Relaxed point defects in LaY3Al4O12 (Pm)

Each is one defect in a periodic cell, named by the atoms that it adds and removes. Nearby atoms may have rearranged, and its site needn't be the most stable one. Unless it was free, the lattice is the bulk crystal's, which may come from another functional.

Ge in place of one Al atom (Al15GeLa4O48Y12, charge +1), loosely relaxed in r2SCAN:
80
Lattice="-10.4892 0 0.0213 -5.2244 7.4486 -5.3106 -5.2244 -7.4486 -5.3106" pbc="T T T"
O -19.453 -1.585 -9.259
O -14.213 -1.566 -9.264
O -19.444 1.587 -9.253
O -14.214 1.545 -9.247
Al -15.74 -1.901 -8.182
Al -10.499 -1.888 -8.197
O -16.207 0.021 -8.19
O -10.895 -0.002 -8.193
Ge -15.74 1.887 -8.173
Al -10.497 1.886 -8.185
Y -13.147 -0.044 -7.921
Y -7.994 -0.019 -7.944
O -17.248 -2.18 -7.019
O -12.008 -2.179 -7.035
O -17.227 2.215 -7.025
O -11.996 2.172 -7.017
O -9.365 -1.658 -6.682
O -14.608 -1.643 -6.674
O -14.615 1.612 -6.676
O -9.348 1.645 -6.684
Y -15.812 -3.722 -5.77
Y -10.561 -3.696 -5.806
Y -10.563 3.725 -5.764
Y -15.808 3.759 -5.713
O -12.844 -0.004 -5.619
O -7.609 0.003 -5.642
Al -13.155 -5.556 -5.506
Al -7.896 -5.551 -5.531
Al -13.142 -1.894 -5.498
Al -7.903 -1.895 -5.511
Al -13.133 1.884 -5.496
Al -7.909 1.883 -5.494
Al -13.147 5.557 -5.502
Al -7.904 5.557 -5.514
O -13.563 -3.726 -5.366
O -8.324 -3.731 -5.377
La -10.484 -0.008 -5.36
O -13.563 3.713 -5.377
O -8.315 3.718 -5.384
La -15.73 -0.027 -5.338
O -6.398 -5.259 -4.387
O -11.604 -5.225 -4.373
O -11.626 -2.206 -4.373
O -6.387 -2.192 -4.39
O -11.633 2.192 -4.374
O -6.394 2.189 -4.391
O -11.635 5.255 -4.377
O -6.403 5.27 -4.384
O -14.232 1.566 -3.952
O -8.987 1.569 -3.953
O -14.219 -1.584 -3.935
O -8.974 -1.576 -3.947
Y -13.155 -3.692 -3.063
Y -7.797 -3.71 -3.092
Y -13.105 3.72 -3.081
Y -7.873 3.712 -3.083
Al -10.517 -1.884 -2.862
Al -5.275 -1.885 -2.869
O -10.942 -0.004 -2.866
O -5.699 -0.004 -2.871
Al -10.519 1.886 -2.865
Al -5.274 1.886 -2.88
O -4.9 -3.722 -2.782
O -10.119 3.724 -2.776
O -4.878 3.727 -2.809
O -10.064 -3.738 -2.748
Y -7.972 -0.001 -2.614
Y -2.711 0.006 -2.642
O -12.011 -2.193 -1.701
O -6.774 -2.173 -1.707
O -12.015 2.188 -1.701
O -6.766 2.195 -1.701
O -4.128 -1.659 -1.378
O -9.384 -1.645 -1.355
O -9.38 1.656 -1.36
O -4.135 1.658 -1.374
O -7.623 0.01 -0.308
O -2.386 0.007 -0.327
La -10.502 0.004 -0.067
La -5.262 -0.025 -0.102

Ge in place of one Al atom (Al15GeLa4O48Y12, charge -1), loosely relaxed in r2SCAN:
80
Lattice="-10.4892 0 0.0213 -5.2244 7.4486 -5.3106 -5.2244 -7.4486 -5.3106" pbc="T T T"
La -15.697 0.064 -10.516
O -19.439 -1.599 -9.256
O -14.204 -1.542 -9.241
O -13.756 1.546 -9.236
O -19.412 1.584 -9.245
Al -15.774 -1.971 -8.167
Al -10.49 -1.899 -8.205
O -10.876 -0.008 -8.192
Ge -15.717 1.869 -8.217
Al -10.462 1.902 -8.196
O -16.416 -0.307 -8.081
Y -13.131 -0.036 -7.876
Y -8.027 -0.016 -7.918
O -17.272 -2.365 -6.959
O -12.002 -2.167 -7.042
O -11.968 2.166 -7.019
O -17.324 2.259 -6.965
O -9.362 -1.673 -6.682
O -14.607 -1.622 -6.67
O -9.376 1.649 -6.658
O -14.566 1.628 -6.544
Y -15.825 -3.706 -5.776
Y -10.552 -3.698 -5.825
Y -15.811 3.72 -5.763
Y -10.563 3.717 -5.783
Al -13.18 -5.528 -5.567
O -12.822 -0.014 -5.577
O -7.613 -0.02 -5.637
Al -7.818 -5.564 -5.54
O -13.647 -3.689 -5.457
Al -13.159 -1.892 -5.499
Al -7.899 -1.926 -5.499
Al -13.116 1.88 -5.463
Al -7.917 1.9 -5.497
Al -13.123 5.547 -5.506
Al -7.91 5.563 -5.517
La -15.75 -0.02 -5.368
La -10.465 -0.014 -5.357
O -13.566 3.714 -5.376
O -8.328 -3.745 -5.348
O -8.349 3.74 -5.333
O -11.767 -5.035 -4.576
O -6.22 -5.229 -4.46
O -11.634 -2.204 -4.386
O -6.388 -2.197 -4.37
O -11.617 2.185 -4.376
O -6.375 2.184 -4.41
O -11.627 5.164 -4.401
O -6.39 5.261 -4.393
O -8.982 -1.555 -3.962
O -8.978 1.549 -3.955
O -14.22 -1.588 -3.927
O -14.201 1.576 -3.887
Y -7.815 -3.774 -3.101
Y -13.099 -3.732 -3.141
Y -13.119 3.692 -3.091
Y -7.858 3.724 -3.089
Al -10.509 -1.866 -2.861
Al -5.272 -1.88 -2.851
O -10.955 -0.012 -2.881
O -5.684 -0.005 -2.894
Al -10.511 1.868 -2.871
Al -5.28 1.869 -2.871
O -4.852 -3.711 -2.756
O -10.089 3.696 -2.776
O -4.882 3.719 -2.805
O -10.034 -3.649 -2.722
Y -7.935 -0.015 -2.609
Y -2.725 -0.024 -2.631
O -6.811 2.174 -1.796
O -12.029 -2.214 -1.716
O -6.784 -2.196 -1.721
O -12.019 2.164 -1.731
O -9.386 1.612 -1.38
O -9.369 -1.605 -1.348
O -4.167 -1.61 -1.331
O -4.159 1.662 -1.314
O -2.331 -0.024 -0.397
O -7.589 0.004 -0.306
La -10.481 0.002 -0.045

Ge in place of one Al atom (Al15GeLa4O48Y12, atomic moments summing to 0.9 μB), loosely relaxed in r2SCAN:
80
Lattice="-10.4892 0 0.0213 -5.2244 7.4486 -5.3106 -5.2244 -7.4486 -5.3106" pbc="T T T"
O -19.44 -1.591 -9.257
O -14.202 -1.56 -9.254
O -14.01 1.54 -9.258
O -19.428 1.581 -9.247
Al -15.752 -1.938 -8.174
Al -10.489 -1.892 -8.2
O -16.294 -0.167 -8.15
O -10.891 -0.008 -8.193
Ge -15.723 1.901 -8.178
Al -10.479 1.886 -8.188
Y -13.146 -0.041 -7.893
Y -7.994 -0.022 -7.937
O -17.253 -2.273 -6.988
O -11.997 -2.179 -7.035
O -17.296 2.25 -6.978
O -11.984 2.165 -7.021
O -9.36 -1.665 -6.682
O -14.599 -1.639 -6.669
O -9.366 1.645 -6.668
O -14.577 1.606 -6.6
Y -15.817 -3.721 -5.775
Y -10.55 -3.705 -5.821
Y -10.563 3.714 -5.771
Y -15.808 3.74 -5.727
O -12.823 -0.016 -5.591
O -7.602 -0.011 -5.645
Al -7.863 -5.562 -5.535
Al -13.16 -5.546 -5.534
Al -13.144 -1.898 -5.497
Al -7.898 -1.911 -5.508
Al -13.12 1.879 -5.477
Al -7.912 1.89 -5.493
Al -13.133 5.549 -5.503
Al -7.902 5.553 -5.513
O -13.602 -3.712 -5.411
O -8.321 -3.738 -5.365
La -15.731 -0.029 -5.352
La -10.469 -0.015 -5.36
O -13.565 3.71 -5.375
O -8.336 3.726 -5.347
O -11.681 -5.133 -4.487
O -6.322 -5.25 -4.418
O -11.623 -2.215 -4.379
O -6.384 -2.198 -4.379
O -11.621 2.184 -4.375
O -6.379 2.18 -4.398
O -11.628 5.199 -4.391
O -6.39 5.262 -4.388
O -8.97 -1.562 -3.953
O -8.979 1.551 -3.95
O -14.216 -1.59 -3.928
O -14.212 1.566 -3.917
Y -13.125 -3.713 -3.107
Y -7.8 -3.746 -3.1
Y -13.105 3.703 -3.085
Y -7.866 3.716 -3.082
Al -10.508 -1.874 -2.859
Al -5.27 -1.887 -2.859
O -10.945 -0.01 -2.874
O -5.687 -0.009 -2.878
Al -10.511 1.874 -2.867
Al -5.273 1.876 -2.876
O -4.877 -3.722 -2.77
O -10.099 3.706 -2.773
O -4.876 3.723 -2.811
O -10.032 -3.679 -2.722
Y -7.948 -0.007 -2.606
Y -2.712 -0.013 -2.638
O -6.787 2.184 -1.754
O -12.018 -2.207 -1.706
O -6.779 -2.189 -1.717
O -12.014 2.172 -1.714
O -4.146 -1.645 -1.352
O -9.38 1.628 -1.367
O -9.372 -1.617 -1.35
O -4.147 1.658 -1.347
O -2.359 -0.014 -0.364
O -7.598 0.004 -0.304
La -10.491 -0.001 -0.053
La -5.249 0.009 -0.015

Ge in place of one Al atom (Al15GeLa4O48Y12, charge +1), relaxed in HSE06:
80
Lattice="-10.4892 0 0.0213 -5.2244 7.4486 -5.3106 -5.2244 -7.4486 -5.3106" pbc="T T T"
O -19.448 -1.572 -9.254
O -14.209 -1.556 -9.259
O -14.211 1.531 -9.243
O -19.439 1.571 -9.247
Al -15.739 -1.903 -8.179
Al -10.498 -1.89 -8.195
O -16.219 0.026 -8.198
O -10.909 -0.004 -8.197
Ge -15.738 1.889 -8.176
Al -10.496 1.886 -8.184
Y -13.149 -0.045 -7.913
Y -7.996 -0.021 -7.929
O -17.254 -2.192 -7.026
O -12.017 -2.189 -7.042
O -17.23 2.227 -7.036
O -12.005 2.185 -7.027
O -14.619 -1.629 -6.663
O -9.377 -1.643 -6.668
O -14.625 1.598 -6.67
O -9.353 1.636 -6.677
Y -15.814 -3.726 -5.786
Y -10.563 -3.699 -5.823
Y -10.57 3.722 -5.776
Y -15.814 3.755 -5.726
O -12.831 -0.002 -5.63
O -7.591 0.003 -5.649
Al -13.159 -5.555 -5.506
Al -7.895 -5.548 -5.536
Al -13.143 -1.895 -5.498
Al -7.904 -1.896 -5.512
Al -13.132 1.888 -5.497
Al -7.908 1.883 -5.493
Al -13.148 5.556 -5.502
Al -7.903 5.556 -5.513
O -13.577 -3.725 -5.358
O -8.338 -3.731 -5.366
O -13.58 3.713 -5.368
O -8.331 3.717 -5.377
La -15.73 -0.026 -5.321
La -10.477 0 -5.346
O -11.594 -5.219 -4.382
O -6.392 -5.249 -4.394
O -11.615 -2.211 -4.385
O -6.376 -2.202 -4.399
O -11.624 2.2 -4.383
O -6.384 2.195 -4.399
O -11.625 5.25 -4.386
O -6.392 5.261 -4.394
O -14.214 -1.571 -3.928
O -8.969 -1.566 -3.94
O -14.228 1.552 -3.949
O -8.979 1.556 -3.944
Y -13.151 -3.693 -3.083
Y -7.796 -3.711 -3.105
Y -13.1 3.72 -3.094
Y -7.865 3.712 -3.096
Al -10.519 -1.882 -2.862
Al -5.274 -1.886 -2.866
O -10.954 -0.001 -2.874
O -5.711 -0.004 -2.874
Al -10.517 1.891 -2.866
Al -5.272 1.889 -2.878
O -4.888 -3.723 -2.77
O -10.099 3.725 -2.767
O -4.861 3.728 -2.8
O -10.052 -3.737 -2.738
Y -7.972 -0.004 -2.602
Y -2.71 0.007 -2.63
O -12.02 -2.207 -1.709
O -6.783 -2.187 -1.714
O -12.02 2.201 -1.712
O -6.773 2.205 -1.706
O -4.138 -1.647 -1.365
O -9.39 1.64 -1.354
O -4.143 1.642 -1.365
O -9.395 -1.636 -1.346
O -7.609 0.01 -0.317
O -2.375 0.008 -0.336
La -5.26 -0.021 -0.085
La -10.506 0.007 -0.045

Ge in place of one Al atom (Al15GeLa4O48Y12, atomic moments summing to 0.9 μB), loosely relaxed in HSE06:
80
Lattice="-10.4892 0 0.0213 -5.2244 7.4486 -5.3106 -5.2244 -7.4486 -5.3106" pbc="T T T"
O -19.437 -1.579 -9.251
O -14.007 1.531 -9.253
O -14.196 -1.549 -9.249
O -19.422 1.569 -9.242
Al -15.754 -1.936 -8.174
Al -10.49 -1.895 -8.198
O -16.299 -0.17 -8.165
O -10.9 -0.009 -8.198
Ge -15.721 1.912 -8.171
Al -10.476 1.888 -8.186
Y -13.142 -0.044 -7.888
Y -7.989 -0.023 -7.924
O -17.262 -2.29 -6.994
O -12.007 -2.19 -7.044
O -11.989 2.178 -7.029
O -17.293 2.267 -6.985
O -9.371 -1.652 -6.672
O -14.609 -1.627 -6.659
O -9.371 1.632 -6.661
O -14.584 1.6 -6.597
Y -15.824 -3.723 -5.789
Y -10.56 -3.706 -5.835
Y -10.564 3.712 -5.787
O -7.588 -0.012 -5.653
Y -15.815 3.745 -5.732
O -12.811 -0.015 -5.606
Al -7.864 -5.561 -5.533
Al -13.159 -5.543 -5.535
Al -13.145 -1.899 -5.498
Al -7.9 -1.913 -5.509
Al -13.12 1.88 -5.479
Al -7.91 1.891 -5.495
Al -13.134 5.546 -5.504
Al -7.904 5.554 -5.514
O -13.618 -3.711 -5.398
O -8.339 -3.738 -5.355
O -13.581 3.71 -5.365
La -15.732 -0.027 -5.336
La -10.465 -0.01 -5.344
O -8.349 3.727 -5.34
O -11.675 -5.133 -4.493
O -6.314 -5.242 -4.424
O -11.615 -2.218 -4.387
O -6.374 -2.208 -4.389
O -11.613 2.191 -4.384
O -6.372 2.189 -4.406
O -11.621 5.188 -4.402
O -6.382 5.256 -4.397
O -14.209 -1.578 -3.921
O -8.968 -1.553 -3.947
O -8.972 1.541 -3.946
O -14.208 1.553 -3.914
Y -13.121 -3.713 -3.121
Y -7.79 -3.745 -3.114
Y -13.102 3.7 -3.098
Y -7.861 3.717 -3.095
Al -10.509 -1.874 -2.856
Al -5.27 -1.887 -2.858
O -10.958 -0.01 -2.88
O -5.702 -0.011 -2.886
Al -10.51 1.877 -2.866
Al -5.273 1.875 -2.876
O -4.861 -3.721 -2.762
O -10.087 3.708 -2.764
O -4.86 3.721 -2.802
O -10.02 -3.682 -2.71
Y -7.95 -0.011 -2.598
Y -2.714 -0.011 -2.624
O -6.794 2.192 -1.764
O -12.026 -2.218 -1.714
O -6.787 -2.202 -1.724
O -12.022 2.181 -1.72
O -9.385 1.616 -1.361
O -9.384 -1.606 -1.338
O -4.157 -1.629 -1.342
O -4.157 1.642 -1.338
O -2.343 -0.014 -0.371
O -7.582 0.004 -0.316
La -10.492 0.005 -0.033
La -5.242 0.003 0.002

Ge in place of one Al atom (Al15GeLa4O48Y12, charge -1), loosely relaxed in HSE06:
80
Lattice="-10.4892 0 0.0213 -5.2244 7.4486 -5.3106 -5.2244 -7.4486 -5.3106" pbc="T T T"
La -15.694 0.062 -10.499
O -19.435 -1.587 -9.251
O -14.199 -1.531 -9.238
O -13.752 1.533 -9.235
O -19.407 1.572 -9.24
Al -15.776 -1.97 -8.166
Al -10.49 -1.9 -8.204
O -10.884 -0.007 -8.198
Ge -15.714 1.88 -8.202
Al -10.457 1.905 -8.195
O -16.422 -0.312 -8.105
Y -13.128 -0.037 -7.867
Y -8.026 -0.019 -7.908
O -17.282 -2.38 -6.964
O -12.008 -2.181 -7.049
O -11.966 2.18 -7.022
O -17.323 2.277 -6.968
O -9.376 -1.658 -6.67
O -14.615 -1.611 -6.661
O -9.38 1.638 -6.65
O -14.573 1.622 -6.539
Y -15.832 -3.709 -5.791
Y -10.557 -3.701 -5.836
Y -15.815 3.729 -5.765
Y -10.565 3.718 -5.796
Al -13.178 -5.525 -5.57
O -12.803 -0.013 -5.588
O -7.602 -0.02 -5.644
Al -7.821 -5.566 -5.539
Al -13.159 -1.891 -5.5
Al -7.902 -1.929 -5.5
Al -13.116 1.883 -5.464
Al -7.916 1.902 -5.497
Al -13.125 5.546 -5.507
Al -7.913 5.563 -5.52
O -13.662 -3.686 -5.443
La -15.749 -0.017 -5.358
O -13.582 3.715 -5.364
O -8.345 -3.746 -5.338
La -10.459 -0.01 -5.338
O -8.363 3.741 -5.324
O -11.761 -5.037 -4.584
O -6.213 -5.226 -4.464
O -11.623 -2.207 -4.397
O -6.381 -2.206 -4.378
O -11.608 2.192 -4.385
O -6.368 2.194 -4.417
O -11.621 5.156 -4.411
O -6.382 5.253 -4.401
O -8.977 -1.544 -3.953
O -14.215 -1.575 -3.92
O -8.972 1.538 -3.948
O -14.197 1.564 -3.882
Y -13.093 -3.729 -3.158
Y -7.806 -3.782 -3.115
Y -13.115 3.688 -3.104
Y -7.857 3.727 -3.101
Al -10.509 -1.869 -2.857
O -10.967 -0.013 -2.888
O -5.703 -0.006 -2.909
Al -10.511 1.87 -2.869
Al -5.279 1.867 -2.872
Al -5.272 -1.879 -2.849
O -10.077 3.698 -2.768
O -4.87 3.718 -2.796
O -10.02 -3.654 -2.708
O -4.836 -3.708 -2.747
Y -7.939 -0.017 -2.599
Y -2.729 -0.022 -2.618
O -6.819 2.181 -1.811
O -12.038 -2.225 -1.724
O -6.795 -2.209 -1.733
O -12.027 2.17 -1.736
O -9.39 1.599 -1.375
O -9.38 -1.592 -1.338
O -4.179 -1.592 -1.32
O -4.172 1.646 -1.304
O -2.312 -0.027 -0.405
O -7.57 0.004 -0.322
La -10.477 0.002 -0.029
